Relaxed structures: I4/mcm TiSb2(101) on P21/c Bi2O3(010)

4 cells of TiSb2(101) on 3 of Bi2O3(010), with [13-1] along [10-1]; the film is strained by +2.0% and +0.5% in the plane and −0.8% along its normal. The learned potential PET-MAD placed the film on the substrate, for up to three pairs of terminations. DFT then relaxed up to 6 Å on each side of the interface, with the rest of the substrate held and the rest of the film rigid, and the same atoms of each slab alone.

The interface (60 Bi, 90 O, 48 Sb and 24 Ti atoms), relaxed in r2SCAN+rVV10:
222
Lattice="8.7405 6.8692 0 -8.8677 6.8692 0 0 0 46.08" pbc="T T F"
O -5.339 4.808 6.708
O 0.53 4.808 6.708
O -2.468 11.677 6.708
Bi -3.506 5.796 6.771
Bi 2.363 5.796 6.771
Bi -0.635 12.665 6.771
O -2.486 4.24 7.765
O 3.384 4.24 7.765
O 0.385 11.11 7.765
Bi -5.436 8.687 7.902
Bi 0.433 8.687 7.902
Bi 6.302 8.687 7.902
O -7.369 6.897 8.049
O -1.5 6.897 8.049
O 4.369 6.897 8.049
Bi -0.533 4.848 8.538
Bi 5.336 4.847 8.538
O -4.286 6.756 8.517
O 1.583 6.756 8.517
O 7.453 6.756 8.517
Bi 2.338 11.717 8.538
O -0.558 2.51 8.657
O -3.557 9.379 8.657
O 2.313 9.379 8.657
Bi 0.516 0.858 9.719
Bi -2.483 7.727 9.719
Bi 3.387 7.727 9.719
O 2.507 2.023 9.775
O -0.491 8.892 9.775
O 5.378 8.892 9.775
O -2.007 5.469 10.728
O 3.863 5.469 10.728
O 0.865 12.339 10.728
Bi -3.908 4.389 10.822
Bi 1.961 4.389 10.822
Bi -1.037 11.258 10.822
O -4.909 6.01 11.925
O 0.961 6.01 11.925
O 6.83 6.01 11.925
Bi -5.054 8.404 11.94
Bi 0.816 8.404 11.94
Bi 6.685 8.404 11.94
O 0.051 3.356 12.053
O -2.947 10.225 12.053
O 2.922 10.225 12.053
O -3.05 3.513 12.567
O 2.82 3.513 12.567
O -0.178 10.383 12.567
Bi -6.812 5.334 12.68
Bi -0.943 5.334 12.68
Bi 4.927 5.334 12.68
O -6.957 7.728 12.695
O -1.088 7.728 12.695
O 4.781 7.728 12.695
Bi 0.916 2.506 13.817
Bi -2.082 9.375 13.817
Bi 3.787 9.376 13.817
O -1.03 1.423 13.93
O -4.029 8.292 13.93
O 1.841 8.292 13.93
O -5.464 4.857 14.718
O 0.405 4.857 14.718
O -2.593 11.726 14.718
Bi -3.518 5.941 14.831
Bi 2.351 5.941 14.831
Bi -0.647 12.81 14.831
Bi -2.378 1.9 15.969
O -2.524 4.293 15.954
O 3.346 4.293 15.954
Bi -5.377 8.769 15.969
Bi 0.493 8.769 15.969
O 0.348 11.163 15.954
O -7.483 6.948 16.081
O -1.614 6.948 16.081
O 4.255 6.948 16.081
O -4.383 6.79 16.596
O 1.487 6.79 16.596
O 7.356 6.79 16.596
O -0.475 2.576 16.724
Bi -0.62 4.969 16.709
Bi 5.249 4.969 16.709
O -3.473 9.445 16.724
O 2.396 9.445 16.724
Bi 2.251 11.839 16.709
Bi 0.52 0.928 17.846
Bi -2.479 7.798 17.846
Bi 3.391 7.798 17.846
O 2.466 2.012 17.959
O -0.532 8.881 17.959
O 5.337 8.881 17.959
O -1.968 5.447 18.747
O 3.901 5.447 18.747
O 0.903 12.316 18.747
Bi -3.914 4.363 18.86
Bi 1.955 4.363 18.86
Bi -1.043 11.232 18.86
O -4.909 6.01 19.983
O 0.961 6.01 19.983
O 6.83 6.01 19.983
Bi -5.054 8.404 19.997
Bi 0.816 8.404 19.997
Bi 6.685 8.404 19.997
O 0.051 3.356 20.11
O -2.947 10.225 20.11
O 2.922 10.225 20.11
O -3.05 3.513 20.625
O 2.82 3.513 20.625
O -0.178 10.383 20.625
Bi -6.789 5.298 20.716
Bi -0.945 5.338 20.707
Bi 4.946 5.361 20.717
O -6.974 7.734 20.719
O -1.099 7.724 20.727
O 4.786 7.692 20.66
Bi 0.95 2.537 21.86
Bi -2.114 9.37 21.874
Bi 3.809 9.38 21.912
O -4.125 8.355 22.025
O 1.789 8.374 21.964
O -1.214 1.593 22.092
O -5.324 4.748 22.74
O 0.447 4.766 22.834
Bi 2.442 5.824 22.821
O -2.436 11.683 22.795
Bi -3.397 5.978 22.862
Bi -0.524 12.785 22.879
O 0.626 11.143 23.733
O -2.362 4.277 23.822
O 3.423 4.226 23.874
Bi 0.722 8.943 23.895
Bi -2.237 2.001 23.974
O 4.221 6.804 24.013
O -1.606 6.927 24.114
Bi -5.389 8.648 24.139
O -7.431 6.8 24.207
O 2.782 9.282 24.33
O -4.545 6.63 24.478
O 1.426 6.689 24.498
O 7.41 6.796 24.592
O -0.373 2.573 24.699
Bi -6.216 4.995 24.711
Bi -0.52 5.033 24.734
Bi 5.32 4.97 24.714
O -3.493 9.332 24.714
Bi 3.088 7.585 25.743
Bi -1.908 8.405 25.771
Bi 0.319 0.744 25.955
O -6.033 8.309 26.329
O 0.996 9.182 26.255
O 5.016 6.512 26.65
Sb -0.653 11.897 27.533
Sb -3.031 6.519 27.645
Sb 1.795 4.116 27.766
Sb 4.052 9.593 27.918
Ti 1.02 9.743 27.924
Ti -5.459 8.065 27.983
Ti 5.787 6.259 28.179
Ti -1.064 4.668 28.312
Sb -1.514 1.833 28.495
Sb -6.304 5.352 28.509
Sb -3.75 10.292 28.484
Sb 0.536 6.925 28.571
Sb 0.922 0.847 29.776
Sb 3.116 5.921 29.799
Sb -1.364 9.302 29.757
Sb -3.488 4.24 30.053
Ti 2.808 3.054 30.319
Ti -1.663 6.482 30.357
Ti 4.954 8.222 30.352
Ti 0.414 11.637 30.371
Sb 0.102 4.093 30.798
Sb -4.358 7.583 30.796
Sb 2.184 9.313 30.754
Sb 6.69 5.856 30.881
Sb -1.54 2.079 32.105
Sb -5.981 5.538 32.09
Sb 0.616 7.247 32.079
Sb -3.819 10.673 32.076
Ti 2.326 4.877 32.48
Ti -2.114 8.316 32.496
Ti 4.463 10.009 32.523
Ti 0.044 13.475 32.513
Sb 2.005 1.979 32.941
Sb -2.429 5.413 32.941
Sb 4.159 7.13 32.941
Sb -0.275 10.565 32.941
Sb -0.01 4.444 34.243
Sb 6.577 6.161 34.243
Sb -4.444 7.879 34.243
Sb 2.143 9.596 34.243
Ti -0.326 1.539 34.694
Ti -4.76 4.974 34.694
Ti 1.827 6.691 34.694
Ti -2.606 10.126 34.694
Sb -3.054 2.61 35.098
Sb 3.533 4.327 35.098
Sb -7.488 6.045 35.098
Sb -0.901 7.762 35.098
Sb 1.891 2.315 36.388
Sb -2.543 5.75 36.388
Sb 4.044 7.467 36.388
Sb -0.389 10.902 36.388
Ti -0.807 3.436 36.777
Ti 5.781 5.154 36.777
Ti -5.24 6.871 36.777
Ti 1.347 8.588 36.777
Sb 1.097 5.742 37.466
Sb 7.684 7.459 37.466
Sb -3.337 9.177 37.466
Sb 3.25 10.894 37.466
Sb -2.995 2.848 38.72
Sb 3.593 4.565 38.72
Sb -7.428 6.282 38.72
Sb -0.841 8 38.72
Ti -1.337 5.117 38.869
Ti 5.251 6.834 38.869
Ti -5.77 8.551 38.869
Ti 0.817 10.268 38.869
Sb 0.474 2.998 39.329
Sb -3.96 6.432 39.329
Sb 2.627 8.15 39.329
Sb -1.807 11.584 39.329

The strained slab of I4/mcm TiSb2(101) alone (48 Sb and 24 Ti atoms), relaxed in r2SCAN+rVV10:
72
Lattice="8.7405 6.8692 0 -8.8677 6.8692 0 0 0 25.6" pbc="T T F"
Sb -0.741 11.921 6.943
Sb 1.587 3.52 7.092
Sb 3.772 8.684 7.13
Sb -3.156 6.662 7.322
Sb -6.632 5.632 7.436
Ti 5.503 6.55 7.616
Ti -5.605 8.302 7.591
Ti 1.036 9.927 7.603
Ti -1.035 4.778 7.658
Sb -1.571 1.893 7.795
Sb 0.56 7.081 7.846
Sb -3.847 10.466 7.813
Sb 3.068 5.936 9.007
Sb -3.368 4.146 9.079
Sb -1.374 9.366 9.102
Sb 0.887 0.884 9.182
Ti 2.811 3.074 9.711
Ti 4.952 8.202 9.73
Ti 0.467 11.634 9.689
Ti -1.569 6.489 9.769
Sb 0.142 4.151 10.125
Sb 6.69 5.879 10.095
Sb -4.329 7.61 10.114
Sb 2.254 9.34 10.099
Sb -1.516 2.12 11.425
Sb -5.951 5.551 11.36
Sb 0.644 7.31 11.423
Sb -3.801 10.734 11.413
Ti 2.346 4.938 11.821
Ti -2.089 8.37 11.83
Ti 4.501 10.098 11.813
Ti 0.054 13.495 11.831
Sb 2.04 2.02 12.267
Sb -2.394 5.454 12.267
Sb 4.194 7.172 12.267
Sb -0.24 10.606 12.267
Sb 0.025 4.485 13.568
Sb 6.612 6.202 13.568
Sb -4.409 7.92 13.568
Sb 2.179 9.637 13.568
Ti -0.291 1.58 14.019
Ti -4.725 5.015 14.019
Ti 1.862 6.732 14.019
Ti -2.572 10.167 14.019
Sb -3.019 2.651 14.423
Sb 3.568 4.369 14.423
Sb -7.453 6.086 14.423
Sb -0.866 7.803 14.423
Sb 1.926 2.356 15.714
Sb -2.508 5.791 15.714
Sb 4.079 7.508 15.714
Sb -0.354 10.943 15.714
Ti -0.772 3.477 16.102
Ti 5.816 5.195 16.102
Ti -5.206 6.912 16.102
Ti 1.382 8.629 16.102
Sb 1.132 5.783 16.791
Sb 7.719 7.5 16.791
Sb -3.302 9.218 16.791
Sb 3.285 10.935 16.791
Sb -2.96 2.889 18.045
Sb 3.627 4.606 18.045
Sb -7.393 6.323 18.045
Sb -0.806 8.041 18.045
Ti -1.301 5.158 18.194
Ti 5.286 6.875 18.194
Ti -5.735 8.592 18.194
Ti 0.852 10.31 18.194
Sb 0.509 3.039 18.654
Sb -3.925 6.473 18.654
Sb 2.662 8.191 18.654
Sb -1.772 11.625 18.654
